Relaxed surfaces of Fe3Co4V2Pd9 (P4/mmm)

Miller indices refer to the conventional cell with roughly a = 2.8 Å, c = 30.0 Å. A slab's termination, or an adsorbate's site, needn't be the most stable one. Unless it was free, the lattice is the bulk crystal's, which may come from another functional.

A (001) slab (4 Co, 3 Fe, 9 Pd and 2 V atoms, net moment 14.5 μB), relaxed in r2SCAN with the first 12 atoms held:
18
Lattice="2.7815 0 0 0 2.7815 0 0 0 43.5943" pbc="T T F"
Fe 0 0 12.062
Co 1.391 1.391 13.513
Fe 0 0 14.954
Co 1.391 1.391 16.395
Fe 0 0 17.846
Co 1.391 1.391 19.269
V 0 0 20.847
Pd 1.391 1.391 22.629
Pd 0 0 24.649
Pd 1.391 1.391 26.606
Pd 0 0 28.542
Pd 1.391 1.391 30.481
Pd 1.391 1.391 7.278
V 0 0 9.051
Co 1.391 1.391 10.647
Pd 0 0 32.428
Pd 1.391 1.391 34.36
Pd 0 0 36.267

A (001) slab (4 Co, 3 Fe, 9 Pd and 2 V atoms, net moment 14.8 μB), relaxed in r2SCAN with the first 12 atoms held:
18
Lattice="2.7815 0 0 0 2.7815 0 0 0 43.6746" pbc="T T F"
Pd 0 0 13.113
Pd 1.391 1.391 15.133
V 0 0 16.915
Co 1.391 1.391 18.492
Fe 0 0 19.915
Co 1.391 1.391 21.366
Fe 0 0 22.807
Co 1.391 1.391 24.248
Fe 0 0 25.699
Co 1.391 1.391 27.122
V 0 0 28.7
Pd 1.391 1.391 30.481
Pd 1.391 1.391 7.33
Pd 0 0 9.235
Pd 1.391 1.391 11.158
Pd 0 0 32.511
Pd 1.391 1.391 34.46
Pd 0 0 36.365
